Relaxed point defects in NSrF2NaCa (P3m1)

Each is one defect in a periodic cell, named by the atoms that it adds and removes. Nearby atoms may have rearranged, and its site needn't be the most stable one. Unless it was free, the lattice is the bulk crystal's, which may come from another functional.

Na in place of one N atom (Ca9F18N8Na10Sr9, charge +2), loosely relaxed in r2SCAN:
54
Lattice="5.3677 -3.099 -8.4437 0 6.1981 -8.4437 5.3677 3.099 8.4437" pbc="T T T"
F 5.366 1.067 -13.715
F 3.608 4.112 -13.72
F 7.129 4.114 -13.714
Na 5.366 3.101 -12.462
F 3.581 2.069 -11.207
F 7.159 2.068 -11.207
F 5.369 5.165 -11.206
Ca 5.368 1.055 -9.653
Ca 3.591 4.126 -9.65
Ca 7.137 4.122 -9.651
N 3.575 -0.013 -8.396
N 7.162 -0.011 -8.39
N 1.775 3.101 -8.389
N 5.365 3.1 -8.406
N 8.959 3.101 -8.392
N 3.571 6.211 -8.386
N 7.167 6.209 -8.393
Sr 5.369 -1 -6.996
Sr 3.586 2.069 -6.96
Sr 7.15 2.071 -6.958
Sr 1.82 5.147 -6.989
Sr 8.919 5.147 -6.995
Sr 5.37 5.157 -6.96
F 1.814 1.046 -5.268
F 5.367 0.988 -5.269
F 8.916 1.047 -5.267
F 3.547 4.148 -5.26
F 7.19 4.15 -5.267
F 5.366 7.201 -5.268
Na 3.62 -0.035 -4.028
Na 7.113 -0.034 -4.029
Na 1.782 3.149 -4.026
Na 5.365 3.102 -3.999
Na 8.953 3.153 -4.03
Na 3.533 6.179 -4.025
Na 7.206 6.179 -4.027
F 3.63 2.095 -2.778
F 7.106 2.099 -2.783
F 5.372 5.111 -2.777
Ca 5.368 1.035 -1.172
Ca 2.113 1.223 -1.214
Ca 8.623 1.219 -1.224
Ca 3.572 4.134 -1.169
Ca 7.158 4.132 -1.173
Ca 5.366 6.86 -1.212
N 5.368 3.102 0.079
Sr 3.578 2.069 1.523
Sr 7.16 2.066 1.52
Sr 5.366 5.167 1.529
Na 5.365 3.1 3.99
F 3.619 2.094 5.538
F 7.126 2.091 5.537
F 5.368 5.118 5.537
Na 5.373 3.096 6.323

Na in place of one N atom (Ca9F18N8Na10Sr9, charge +4), loosely relaxed in r2SCAN:
54
Lattice="5.3677 -3.099 -8.4437 0 6.1981 -8.4437 5.3677 3.099 8.4437" pbc="T T T"
F 5.363 1.08 -13.731
F 3.619 4.108 -13.735
F 7.114 4.112 -13.731
Na 5.365 3.101 -12.414
Ca 5.367 1.035 -9.691
Ca 3.573 4.135 -9.691
Ca 7.154 4.13 -9.688
N 5.362 3.101 -8.443
Sr 3.584 2.072 -7.006
Sr 7.144 2.076 -7.004
Sr 5.367 5.158 -7.006
Sr 5.362 -0.891 -6.888
Sr 1.903 5.099 -6.886
Sr 8.819 5.096 -6.887
F 5.364 1.01 -5.326
F 1.823 1.054 -5.258
F 8.905 1.054 -5.251
F 3.553 4.144 -5.326
F 7.173 4.143 -5.324
F 5.364 7.189 -5.257
Na 3.625 0.001 -4.068
Na 7.105 0.001 -4.066
Na 1.815 3.143 -4.07
Na 5.368 3.099 -4.086
Na 8.919 3.143 -4.065
Na 3.554 6.153 -4.07
Na 7.178 6.157 -4.066
F 3.708 2.141 -2.853
F 5.369 5.019 -2.852
F 5.369 -0.975 -2.783
F 7.036 2.137 -2.846
F 1.838 5.139 -2.783
F 8.899 5.139 -2.785
Ca 2.236 1.294 -1.393
Ca 8.521 1.28 -1.397
Ca 5.366 6.719 -1.393
Ca 5.367 1.036 -1.203
Ca 3.579 4.129 -1.202
Ca 7.157 4.13 -1.205
N 3.491 0.015 0.016
N 7.239 0.016 0.008
N 1.757 3.025 0.014
N 8.975 3.021 0.009
N 5.367 3.104 0.03
N 3.629 6.261 0.011
N 7.1 6.266 0.016
Sr 3.584 2.073 1.518
Sr 7.155 2.068 1.517
Sr 5.364 5.161 1.523
Na 5.373 3.097 4.266
F 3.795 2.182 5.79
F 6.975 2.178 5.774
F 5.38 4.926 5.788
Na 5.396 3.088 6.96

Na in place of one N atom (Ca9F18N8Na10Sr9, charge +3, atomic moments summing to 0.3 μB), relaxed in r2SCAN:
54
Lattice="5.3677 -3.099 -8.4437 0 6.1981 -8.4437 5.3677 3.099 8.4437" pbc="T T T"
F 5.365 1.086 -13.726
F 3.624 4.104 -13.73
F 7.11 4.107 -13.725
Na 5.367 3.101 -12.43
F 3.567 2.06 -11.202
F 7.172 2.06 -11.201
F 5.369 5.182 -11.201
Ca 5.367 1.054 -9.657
Ca 3.593 4.125 -9.656
Ca 7.139 4.124 -9.657
N 3.589 -0.043 -8.41
N 7.146 -0.04 -8.406
N 1.755 3.132 -8.405
N 5.367 3.101 -8.404
N 8.975 3.13 -8.406
Sr 3.585 2.071 -6.971
Sr 7.148 2.071 -6.969
Sr 5.366 5.159 -6.97
Sr 5.369 -0.947 -6.948
Sr 1.864 5.123 -6.943
Sr 8.871 5.122 -6.947
F 1.812 1.048 -5.255
F 5.366 0.982 -5.299
F 8.916 1.048 -5.255
F 3.534 4.155 -5.294
F 7.197 4.155 -5.299
F 5.364 7.201 -5.255
Na 3.62 -0.033 -4.031
Na 7.116 -0.033 -4.03
Na 5.367 3.101 -4.027
Na 1.781 3.151 -4.03
Na 8.954 3.152 -4.03
Na 3.53 6.18 -4.03
Na 7.206 6.179 -4.031
F 3.658 2.111 -2.8
F 7.083 2.112 -2.8
F 5.371 5.078 -2.802
Ca 8.574 1.248 -1.283
Ca 2.17 1.257 -1.278
Ca 5.364 6.791 -1.276
Ca 5.369 1.038 -1.184
Ca 3.578 4.133 -1.181
Ca 7.154 4.13 -1.184
N 3.535 0.015 0.04
N 7.199 0.014 0.036
N 5.365 3.102 0.073
Sr 3.576 2.067 1.525
Sr 7.161 2.065 1.521
Sr 5.367 5.168 1.525
Na 5.364 3.1 4.024
F 3.66 2.112 5.62
F 7.094 2.107 5.615
F 5.372 5.071 5.62
Na 5.382 3.091 6.427

Na in place of one Sr atom (Ca9F18N9Na10Sr8, charge -1), relaxed in r2SCAN:
54
Lattice="5.3677 -3.099 -8.4437 0 6.1981 -8.4437 5.3677 3.099 8.4437" pbc="T T T"
F 5.363 1.037 -13.693
F 3.525 4.101 -13.685
F 7.216 4.098 -13.676
Na 5.371 3.148 -12.514
Ca 5.369 1.003 -9.654
Ca 3.568 4.127 -9.659
Ca 7.167 4.127 -9.658
N 1.791 3.101 -8.419
N 5.366 3.101 -8.436
N 8.947 3.1 -8.424
N 3.578 6.2 -8.435
Na 5.364 -1.031 -7.253
Sr 3.604 2.013 -7.015
Sr 7.132 2.016 -7.015
Sr 1.756 5.214 -7.015
Sr 5.369 5.164 -7.01
Sr 8.978 5.213 -7.016
F 3.577 4.131 -5.254
F 7.15 4.134 -5.254
F 5.366 7.229 -5.254
F 1.787 1.032 -5.248
F 8.938 1.032 -5.249
F 5.367 1.094 -5.237
Na 3.625 -0.025 -4.068
Na 7.116 -0.026 -4.068
Na 1.804 3.106 -4.024
Na 5.367 3.09 -4.036
Na 8.933 3.107 -4.022
Na 3.574 6.2 -4.035
Na 7.165 6.202 -4.037
F 5.374 -1.032 -2.828
F 3.606 2.061 -2.847
F 7.134 2.065 -2.847
F 1.8 5.186 -2.847
F 5.372 5.164 -2.84
F 8.939 5.19 -2.849
F 3.568 8.246 -2.847
F 7.179 8.244 -2.848
Ca 1.763 1.048 -1.208
Ca 5.367 1.044 -1.217
Ca 8.973 1.047 -1.21
Ca 3.583 4.135 -1.232
Ca 7.15 4.136 -1.232
Ca 5.368 7.224 -1.234
N 1.835 3.127 -0.058
N 8.9 3.126 -0.062
N 5.366 9.244 -0.061
N 7.155 0.003 0.008
N 5.367 3.098 0.025
Sr 3.52 2.072 1.428
Sr 7.217 2.073 1.428
Sr 5.369 5.165 1.437
Na 5.37 3.082 4.42
F 5.368 5.166 5.6

Sr in place of one F atom (Ca9F17N9Na9Sr10, charge +1), relaxed in r2SCAN:
54
Lattice="5.3677 -3.099 -8.4437 0 6.1981 -8.4437 5.3677 3.099 8.4437" pbc="T T T"
N 5.368 3.101 -16.871
F 5.365 1.055 -13.691
Na 5.372 3.082 -12.595
F 5.37 -1.03 -11.249
Ca 3.117 3.859 -9.811
Ca 7.626 3.863 -9.814
Ca 5.37 0.993 -9.683
Sr 5.367 5.169 -9.718
N 5.372 3.116 -8.55
N 3.574 0.002 -8.432
N 7.156 0 -8.426
Sr 5.367 -1.031 -6.972
Sr 3.598 2.07 -7.018
Sr 7.142 2.069 -7.018
Sr 1.8 5.177 -7.015
Sr 8.934 5.179 -7.019
Sr 5.364 5.165 -6.882
F 5.371 1.274 -5.416
F 2 7.11 -5.415
F 8.737 7.106 -5.412
F 1.808 1.021 -5.251
F 3.617 4.152 -5.335
F 7.116 4.154 -5.337
F 5.368 7.184 -5.336
F 8.924 1.022 -5.25
Na 7.174 0.003 -4.152
Na 3.559 0.01 -4.145
Na 5.368 3.176 -4.099
Na 3.648 6.158 -4.097
Na 7.09 6.159 -4.098
Na 1.832 3.121 -4.026
Na 8.906 3.123 -4.028
F 3.616 2.308 -2.799
F 7.127 2.306 -2.801
F 2.014 5.068 -2.799
F 8.724 5.073 -2.8
F 5.375 5.163 -2.794
F 3.775 8.122 -2.801
F 6.968 8.116 -2.8
Ca 5.376 1.573 -1.367
Ca 1.757 1.052 -1.237
Ca 8.983 1.052 -1.241
Ca 3.584 4.133 -1.186
Ca 7.151 4.136 -1.186
Ca 5.37 7.226 -1.187
N 3.588 -0.005 -0.101
N 7.146 -0.01 -0.111
N 5.365 3.176 0.088
N 3.646 6.159 0.082
N 7.091 6.162 0.088
Sr 7.163 2.045 1.425
Sr 3.574 2.051 1.429
Sr 5.368 5.167 1.565
Na 5.371 3.053 4.415

Sr in place of one F atom (Ca9F17N9Na9Sr10, charge +3), relaxed in r2SCAN:
54
Lattice="5.3677 -3.099 -8.4437 0 6.1981 -8.4437 5.3677 3.099 8.4437" pbc="T T T"
N 5.372 3.1 -16.873
F 5.372 1.06 -13.753
F 3.622 4.161 -13.625
F 7.094 4.17 -13.615
Na 5.369 2.866 -12.562
Sr 5.371 5.17 -10.228
Ca 5.369 0.989 -9.731
Ca 3.117 3.865 -9.736
Ca 7.627 3.864 -9.731
N 5.37 3.216 -8.796
N 3.575 0.006 -8.434
N 7.162 0.004 -8.43
N 1.742 3.074 -8.286
Sr 5.371 5.168 -7.148
Sr 5.368 -1.028 -6.983
Sr 3.62 2.058 -7.014
Sr 7.12 2.058 -7.017
Sr 1.807 5.206 -7.018
Sr 8.939 5.208 -7.017
F 3.655 4.178 -5.411
F 7.082 4.176 -5.413
F 5.366 7.146 -5.413
F 1.812 1.025 -5.311
F 8.927 1.023 -5.313
F 5.365 0.971 -5.175
Na 3.37 0.12 -4.117
Na 7.364 0.122 -4.119
Na 1.855 3.142 -4.058
Na 8.887 3.141 -4.057
Na 5.37 3.21 -4.105
Na 3.674 6.145 -4.105
Na 7.063 6.144 -4.101
F 3.636 2.232 -2.853
F 7.108 2.226 -2.853
F 1.962 5.136 -2.851
F 8.789 5.136 -2.851
F 3.697 8.136 -2.85
F 7.048 8.139 -2.849
F 5.371 5.165 -2.731
Ca 1.749 1.06 -1.292
Ca 8.989 1.059 -1.288
Ca 5.37 1.574 -1.292
Ca 3.592 4.14 -1.17
Ca 7.143 4.145 -1.167
Ca 5.372 7.221 -1.17
N 3.675 -0.053 -0.357
N 7.061 -0.054 -0.351
N 5.369 3.159 0.156
N 3.63 6.172 0.16
Sr 3.557 2.039 1.425
Sr 7.186 2.042 1.431
Sr 5.371 5.167 1.612
Na 5.369 3.028 4.384
F 5.373 5.168 5.605

Sr in place of one F atom (Ca9F17N9Na9Sr10, charge -1, atomic moments summing to 0.6 μB), relaxed in r2SCAN:
54
Lattice="5.3677 -3.099 -8.4437 0 6.1981 -8.4437 5.3677 3.099 8.4437" pbc="T T T"
Na 4.676 2.785 -12.74
Sr 7.028 4.333 -12.306
F 4.81 4.692 -11.596
Ca 5.395 1.024 -9.723
Ca 3.589 4.119 -9.716
Ca 7.292 4.14 -9.474
N 3.606 0.013 -8.471
N 5.429 3.104 -8.495
N 1.822 3.113 -8.448
N 7.195 6.209 -8.382
Sr 5.417 -1.03 -7.111
Sr 7.183 2.008 -7.068
Sr 3.619 2.073 -7.059
Sr 1.806 5.198 -7.114
Sr 5.364 5.19 -7.073
Sr 9.033 5.201 -7.034
F 5.515 7.191 -5.354
F 8.623 7.182 -5.361
F 1.801 1.036 -5.273
F 5.209 1.237 -5.28
F 9.14 1.289 -5.283
F 10.641 3.943 -5.256
F 3.681 3.99 -5.334
F 7.14 4.135 -5.333
Na 7.191 0.969 -4.317
Na 4.056 5.859 -4.206
Na 3.473 -0.002 -4.093
Na 1.798 3.11 -4.082
Na 5.316 3.139 -4.035
Na 9 3.128 -3.994
Na 7.095 6.201 -4.036
F 3.576 2.103 -2.866
F 2.015 5.151 -2.86
F 3.864 7.649 -2.933
F 0.033 2.123 -2.838
F 7.121 2.486 -2.846
F 5.49 5.08 -2.804
F 8.793 5.074 -2.798
Ca 1.804 1.039 -1.362
Ca 5.433 1.074 -1.265
Ca 3.616 4.138 -1.268
Ca 5.417 7.209 -1.251
Ca 8.933 1.07 -1.242
Ca 7.172 4.161 -1.236
N 3.609 0.009 -0.136
N 1.812 3.104 -0.139
N 5.379 3.106 -0.034
N 3.624 6.181 0.062
Sr 3.592 2.071 1.328
Sr 7.16 2.096 1.411
Sr 5.416 5.162 1.431
Na 5.326 3.03 4.385
F 7.09 2.052 5.571
N 5.374 3.105 8.297

Sr in place of one F atom (Ca9F17N9Na9Sr10, charge +2, atomic moments summing to 0.3 μB), relaxed in r2SCAN:
54
Lattice="5.3677 -3.099 -8.4437 0 6.1981 -8.4437 5.3677 3.099 8.4437" pbc="T T T"
F 5.369 1.067 -13.726
Na 5.374 2.994 -12.609
Sr 5.37 5.167 -9.908
Ca 3.111 3.861 -9.776
Ca 7.628 3.864 -9.779
Ca 5.368 0.991 -9.716
N 5.37 3.151 -8.642
N 7.157 0.006 -8.447
Sr 5.369 -1.031 -6.997
Sr 3.609 2.067 -7.028
Sr 7.129 2.067 -7.029
Sr 1.803 5.196 -7.031
Sr 5.369 5.166 -6.985
Sr 8.935 5.195 -7.029
F 5.367 1.157 -5.362
F 3.63 4.163 -5.369
F 7.105 4.163 -5.371
F 1.895 7.171 -5.363
F 5.368 7.174 -5.371
F 8.839 7.172 -5.359
F 1.819 1.019 -5.285
F 8.919 1.019 -5.287
Na 3.488 0.056 -4.166
Na 7.252 0.055 -4.17
Na 5.371 3.187 -4.113
Na 3.656 6.158 -4.112
Na 7.085 6.158 -4.112
Na 1.844 3.132 -4.049
Na 8.897 3.133 -4.049
F 0.005 2.07 -2.832
F 3.633 2.256 -2.836
F 7.112 2.252 -2.835
F 1.98 5.115 -2.835
F 8.766 5.119 -2.834
F 5.375 5.167 -2.78
F 3.722 8.133 -2.834
F 7.025 8.131 -2.834
Ca 1.754 1.057 -1.27
Ca 8.985 1.059 -1.271
Ca 5.372 1.583 -1.332
Ca 3.586 4.137 -1.197
Ca 7.15 4.14 -1.196
Ca 5.371 7.227 -1.196
N 3.623 -0.022 -0.198
N 7.115 -0.023 -0.197
N 8.943 3.106 -0.005
N 5.367 3.177 0.1
N 3.642 6.164 0.096
N 7.094 6.164 0.1
Sr 3.561 2.044 1.412
Sr 7.176 2.045 1.415
Sr 5.368 5.171 1.574
Na 5.371 3.043 4.394
N 5.367 3.101 8.44

Sr in place of one F atom (Ca9F17N9Na9Sr10, charge -2, atomic moments summing to 0.3 μB), loosely relaxed in r2SCAN:
54
Lattice="5.3677 -3.099 -8.4437 0 6.1981 -8.4437 5.3677 3.099 8.4437" pbc="T T T"
Na 4.662 2.719 -12.761
Sr 7.015 4.283 -12.302
F 4.753 4.572 -11.647
Ca 5.428 1.054 -9.725
Ca 3.598 4.134 -9.732
Ca 7.311 4.192 -9.487
N 3.608 0.039 -8.47
N 1.834 3.127 -8.481
N 5.428 3.138 -8.504
Sr 5.409 -1.011 -7.105
Sr 3.619 2.095 -7.087
Sr 7.188 2.056 -7.054
Sr 1.811 5.216 -7.144
Sr 5.351 5.207 -7.074
Sr 9.032 5.211 -7.011
F 9.084 1.385 -5.438
F 8.616 7.177 -5.359
F 1.848 1.062 -5.287
F 5.217 1.226 -5.335
F 3.7 3.931 -5.342
F 10.641 3.921 -5.263
F 7.11 4.173 -5.344
F 5.53 7.196 -5.331
Na 7.238 0.945 -4.254
Na 4.076 5.787 -4.256
Na 3.513 0.006 -4.078
Na 1.824 3.124 -4.112
Na 5.322 3.103 -4.051
Na 9.034 3.058 -3.956
Na 7.094 6.187 -4.029
F 3.574 2.145 -2.856
F 0.163 2.255 -2.815
F 7.074 2.54 -2.834
F 5.496 5.045 -2.807
F 8.783 5.046 -2.804
F 1.917 5.073 -2.832
F 3.786 7.325 -2.829
Ca 1.805 1.078 -1.365
Ca 5.455 1.099 -1.26
Ca 3.616 4.168 -1.254
Ca 8.914 1.08 -1.215
Ca 7.173 4.171 -1.228
Ca 5.418 7.22 -1.249
N 3.613 0.024 -0.178
N 1.817 3.128 -0.105
N 5.39 3.126 -0.017
N 7.198 0.047 0.122
N 3.636 6.206 0.079
Sr 3.588 2.089 1.343
Sr 7.165 2.126 1.446
Sr 5.439 5.187 1.417
Na 5.217 3 4.422
F 7.085 2.044 5.565
N 5.371 3.117 8.281

Sr in place of one N atom (Ca9F18N8Na9Sr10, charge +3), loosely relaxed in r2SCAN:
54
Lattice="5.3677 -3.099 -8.4437 0 6.1981 -8.4437 5.3677 3.099 8.4437" pbc="T T T"
F 5.352 0.983 -13.714
F 3.536 4.14 -13.716
F 7.115 4.108 -13.719
Na 5.337 3.082 -12.453
F 7.137 2.159 -11.229
F 5.44 5.103 -11.228
F 8.913 5.148 -11.225
Ca 5.268 1.03 -9.674
Ca 3.523 4.05 -9.673
Ca 7.106 4.106 -9.638
N 5.31 3.072 -8.406
N 8.91 3.16 -8.363
N 7.192 6.141 -8.364
Sr 3.521 2.03 -6.955
Sr 7.086 2.041 -6.978
Sr 5.313 5.12 -6.974
Sr 5.299 -0.944 -6.918
Sr 1.828 5.061 -6.906
Sr 8.875 5.126 -6.878
F 5.391 0.98 -5.303
F 8.861 0.97 -5.29
F 7.091 4.091 -5.269
F 3.549 4.172 -5.301
F 5.269 7.189 -5.289
Na 3.485 -0.079 -4.059
Na 1.669 3.044 -4.058
Na 5.332 3.079 -4.069
Na 7.129 -0.053 -4.05
Na 8.867 3.081 -4.028
Na 7.1 6.137 -4.027
Na 3.518 6.201 -4.049
F 3.529 2.035 -3.262
F 7.133 1.948 -2.78
F 10.503 1.994 -2.844
F 8.875 5.125 -2.767
F 5.248 5.21 -2.776
F 6.976 8.091 -2.846
Sr 1.271 0.723 -1.331
Ca 5.682 0.724 -1.287
Ca 8.777 1.069 -1.256
Ca 3.463 4.565 -1.287
Ca 7.095 4.101 -1.215
Ca 5.312 7.069 -1.247
Ca 3.537 2.048 -1.057
N 3.493 0.012 -0.069
N 1.754 3.022 -0.079
N 5.265 3.035 -0.06
N 8.9 3.024 0.033
N 7.069 6.204 0.037
Sr 7.083 2.04 1.481
Sr 5.304 5.112 1.48
Sr 3.509 2.025 1.678
F 7.008 4.045 3.152
Na 5.232 3.021 4.352

Sr in place of one N atom (Ca9F18N8Na9Sr10, charge +5), loosely relaxed in r2SCAN:
54
Lattice="5.3677 -3.099 -8.4437 0 6.1981 -8.4437 5.3677 3.099 8.4437" pbc="T T T"
F 5.357 1.134 -13.834
F 3.625 4.077 -13.722
F 7.103 4.101 -13.691
Na 5.364 3.042 -12.429
Ca 5.36 1.105 -9.771
Ca 7.113 4.045 -9.663
Ca 3.576 4.067 -9.664
Sr 5.377 -1.904 -9.422
N 5.359 2.99 -8.437
N 3.589 6.094 -8.321
N 7.132 6.086 -8.349
Sr 3.548 1.989 -7.049
Sr 7.173 1.985 -7.05
Sr 1.907 5.037 -6.876
Sr 5.36 5.033 -6.911
Sr 8.813 5.033 -6.895
Sr 5.359 -0.828 -6.603
F 1.851 0.968 -5.34
F 8.864 0.976 -5.307
F 5.352 1.118 -5.298
F 3.531 4.066 -5.341
F 7.198 4.065 -5.343
F 5.367 7.16 -5.201
Na 3.548 0.021 -4.052
Na 7.093 0.093 -4.089
Na 1.818 3.117 -4.079
Na 5.363 3.12 -4.126
Na 8.928 3.122 -4.081
Na 3.559 6.04 -4.079
Na 7.183 6.06 -4.082
F 0.014 2.251 -3.054
F 3.75 2.182 -2.965
F 6.961 2.164 -2.953
F 5.378 -0.938 -2.788
F 1.814 5.145 -2.763
F 5.369 5.102 -2.812
F 8.909 5.143 -2.757
F 1.677 -0.667 -2.578
F 9.351 -0.6 -2.44
Ca 2.631 1.126 -1.401
Ca 8.127 1.101 -1.424
Ca 5.364 6.943 -1.404
Ca 3.635 4.114 -1.257
Ca 7.083 4.103 -1.256
Ca 5.37 0.899 -1.122
N 9.067 2.747 -0.065
N 1.663 2.767 -0.053
N 5.354 2.992 0.004
N 3.609 6.204 -0.026
N 7.108 6.206 -0.014
Sr 7.14 1.987 1.538
Sr 5.357 5.134 1.479
Sr 3.585 1.997 1.563
Na 5.411 3.159 4.346

Sr in place of one N atom (Ca9F18N8Na9Sr10, charge -1), relaxed in r2SCAN:
54
Lattice="5.3677 -3.099 -8.4437 0 6.1981 -8.4437 5.3677 3.099 8.4437" pbc="T T T"
F 5.365 0.949 -13.62
F 3.539 4.144 -13.636
F 7.225 4.162 -13.62
Na 5.383 3.083 -12.515
F 5.363 -0.761 -11.369
F 2.061 5.002 -11.421
F 8.707 5.017 -11.375
Ca 5.347 0.998 -9.709
Ca 3.545 4.148 -9.714
Ca 7.178 4.162 -9.708
N 5.371 3.095 -8.456
Sr 7.162 2.06 -7.063
Sr 3.576 2.068 -7.046
Sr 5.363 5.16 -7.044
Sr 1.909 5.094 -6.909
Sr 5.36 -0.889 -6.841
Sr 8.808 5.096 -6.84
F 8.911 1.041 -5.256
F 1.843 1.059 -5.26
F 5.361 7.161 -5.26
F 5.375 1.071 -5.223
F 3.591 4.114 -5.227
F 7.118 4.103 -5.224
Na 3.611 -0.028 -4.056
Na 7.189 6.177 -4.058
Na 7.152 -0.027 -4.046
Na 1.771 3.126 -4.049
Na 5.363 3.099 -4.042
Na 8.955 3.108 -4.046
Na 3.537 6.18 -4.047
F 5.376 -0.991 -2.856
F 3.618 2.095 -2.851
F 5.358 5.117 -2.85
F 8.908 5.134 -2.857
F 7.119 2.085 -2.846
F 1.826 5.139 -2.843
Ca 2.051 1.157 -1.378
Ca 5.386 6.945 -1.382
Ca 8.693 1.178 -1.34
Ca 5.369 1.044 -1.219
Ca 3.572 4.132 -1.202
Ca 7.15 4.122 -1.216
Sr 10.71 0.011 -0.063
N 3.605 0.016 -0.037
N 7.123 0.007 -0.03
N 1.77 3.076 -0.022
N 5.348 3.112 0.018
N 8.924 3.121 -0.029
N 3.592 6.222 -0.021
N 7.15 6.167 -0.036
Sr 3.528 2.02 1.47
Sr 7.209 2.034 1.462
Sr 5.381 5.225 1.474
Na 5.365 3.092 4.522

Sr in place of one N atom (Ca9F18N8Na9Sr10, charge +4, atomic moments summing to 0.3 μB), relaxed in r2SCAN:
54
Lattice="5.3677 -3.099 -8.4437 0 6.1981 -8.4437 5.3677 3.099 8.4437" pbc="T T T"
F 5.356 1.024 -13.739
F 3.569 4.125 -13.741
F 7.095 4.096 -13.733
Na 5.34 3.084 -12.434
F 7.148 2.158 -11.226
F 5.44 5.114 -11.225
Ca 5.274 1.028 -9.68
Ca 3.527 4.053 -9.673
Ca 7.114 4.11 -9.648
N 5.319 3.069 -8.411
N 8.933 3.187 -8.382
N 7.229 6.147 -8.381
Sr 3.514 2.033 -6.964
Sr 7.091 2.048 -6.976
Sr 5.317 5.118 -6.977
Sr 5.297 -0.923 -6.881
Sr 1.851 5.046 -6.872
Sr 8.853 5.112 -6.855
F 5.373 0.983 -5.321
F 8.854 0.977 -5.289
F 7.108 4.104 -5.299
F 3.542 4.16 -5.315
F 5.273 7.179 -5.288
Na 3.484 -0.088 -4.064
Na 1.667 3.049 -4.063
Na 5.302 3.06 -4.062
Na 7.128 -0.044 -4.046
Na 8.873 3.082 -4.031
Na 7.103 6.144 -4.03
Na 3.526 6.196 -4.044
F 3.468 1.994 -3.222
F 7.11 1.958 -2.775
F 10.512 1.967 -2.837
F 8.867 5.121 -2.758
F 5.249 5.181 -2.774
F 6.963 8.116 -2.837
Sr 1.257 0.722 -1.301
Ca 5.67 0.713 -1.279
Ca 8.735 1.109 -1.315
Ca 3.448 4.558 -1.281
Ca 5.322 7.012 -1.312
Ca 7.089 4.094 -1.22
Ca 3.538 2.048 -1.027
N 3.462 0.01 -0.054
N 1.735 2.999 -0.06
N 5.263 3.04 -0.047
N 8.922 3.001 0.027
N 7.052 6.233 0.026
Sr 7.088 2.036 1.48
Sr 5.304 5.121 1.483
Sr 3.512 2.026 1.705
F 7.021 4.053 3.13
Na 5.258 3.035 4.326
F 3.627 2.096 5.705

Sr in place of one Na atom (Ca9F18N9Na8Sr10, charge +1), loosely relaxed in r2SCAN:
54
Lattice="5.3677 -3.099 -8.4437 0 6.1981 -8.4437 5.3677 3.099 8.4437" pbc="T T T"
N 5.368 3.099 -16.867
F 5.366 1.017 -13.675
F 3.563 4.141 -13.67
F 7.169 4.144 -13.674
Sr 5.369 3.098 -12.397
Ca 5.373 0.949 -9.675
Ca 3.504 4.176 -9.667
Ca 7.233 4.174 -9.668
N 5.366 3.101 -8.61
N 3.584 -0.001 -8.444
N 1.785 3.106 -8.441
Sr 3.599 2.079 -7.059
Sr 7.141 2.082 -7.062
Sr 5.367 5.146 -7.062
Sr 5.373 -1.02 -7.037
Sr 1.809 5.163 -7.035
Sr 8.936 5.159 -7.035
F 1.803 1.041 -5.275
F 8.928 1.041 -5.277
F 5.365 1.059 -5.297
F 3.598 4.119 -5.296
F 7.132 4.121 -5.295
F 5.368 7.215 -5.278
Na 3.546 0.107 -4.048
Na 7.192 0.107 -4.047
Na 1.865 3.018 -4.047
Na 8.876 3.018 -4.048
Na 5.369 3.1 -4.048
Na 3.688 6.178 -4.049
Na 7.05 6.178 -4.045
F 5.38 -0.917 -2.89
F 1.895 5.116 -2.896
F 8.849 5.105 -2.89
F 3.59 2.072 -2.827
F 7.154 2.074 -2.828
F 5.373 5.157 -2.829
Ca 1.789 1.037 -1.234
Ca 8.948 1.034 -1.232
Ca 5.373 1.052 -1.232
Ca 3.591 4.128 -1.237
Ca 7.143 4.123 -1.234
Ca 5.369 7.233 -1.237
N 3.574 0.006 -0.003
N 7.164 0.002 0.002
N 1.79 3.097 0.004
N 5.366 3.104 0.003
N 3.587 6.205 0.003
Sr 3.596 2.072 1.421
Sr 7.146 2.076 1.417
Sr 5.37 5.149 1.421
Na 5.367 3.099 4.399
F 3.581 2.067 5.6
F 7.167 2.066 5.602
F 5.373 5.169 5.599

Ca in place of one F atom (Ca10F17N9Na9Sr9, charge +1), relaxed in r2SCAN:
54
Lattice="5.3677 -3.099 -8.4437 0 6.1981 -8.4437 5.3677 3.099 8.4437" pbc="T T T"
F 5.365 1.065 -13.702
Na 5.37 3.102 -12.537
Ca 3.176 3.891 -9.812
Ca 7.565 3.898 -9.81
Ca 5.372 1.008 -9.687
Ca 5.367 5.168 -9.575
N 5.371 3.156 -8.554
N 5.371 -3.096 -8.436
N 3.578 0.001 -8.441
N 7.156 -0.003 -8.434
Sr 5.367 -1.031 -6.984
Sr 3.594 2.066 -7.025
Sr 7.141 2.067 -7.026
Sr 1.798 5.176 -7.021
Sr 8.938 5.18 -7.028
Sr 5.364 5.165 -6.836
F 5.37 1.239 -5.405
F 1.967 7.129 -5.404
F 8.769 7.126 -5.403
F 1.819 1.015 -5.262
F 8.915 1.017 -5.261
F 3.606 4.145 -5.323
F 7.127 4.149 -5.324
F 5.37 7.196 -5.324
Na 3.582 -0.002 -4.09
Na 7.156 -0.003 -4.093
Na 5.367 3.154 -4.082
Na 3.627 6.17 -4.082
Na 7.109 6.17 -4.083
Na 1.824 3.117 -4.034
Na 8.913 3.118 -4.037
F 0.002 2.069 -2.812
F 3.607 2.282 -2.802
F 7.134 2.282 -2.803
F 1.987 5.076 -2.802
F 8.749 5.079 -2.803
F 5.375 5.164 -2.813
F 3.754 8.14 -2.804
F 6.985 8.135 -2.803
Ca 5.377 1.505 -1.366
Ca 1.771 1.044 -1.246
Ca 8.972 1.043 -1.244
Ca 3.584 4.135 -1.205
Ca 7.15 4.137 -1.204
Ca 5.369 7.225 -1.206
N 3.623 -0.026 -0.108
N 7.11 -0.031 -0.113
N 5.364 3.164 0.067
N 3.635 6.165 0.064
N 7.102 6.171 0.066
Sr 3.575 2.052 1.422
Sr 7.165 2.051 1.416
Sr 5.371 5.166 1.535
Na 5.37 3.061 4.408
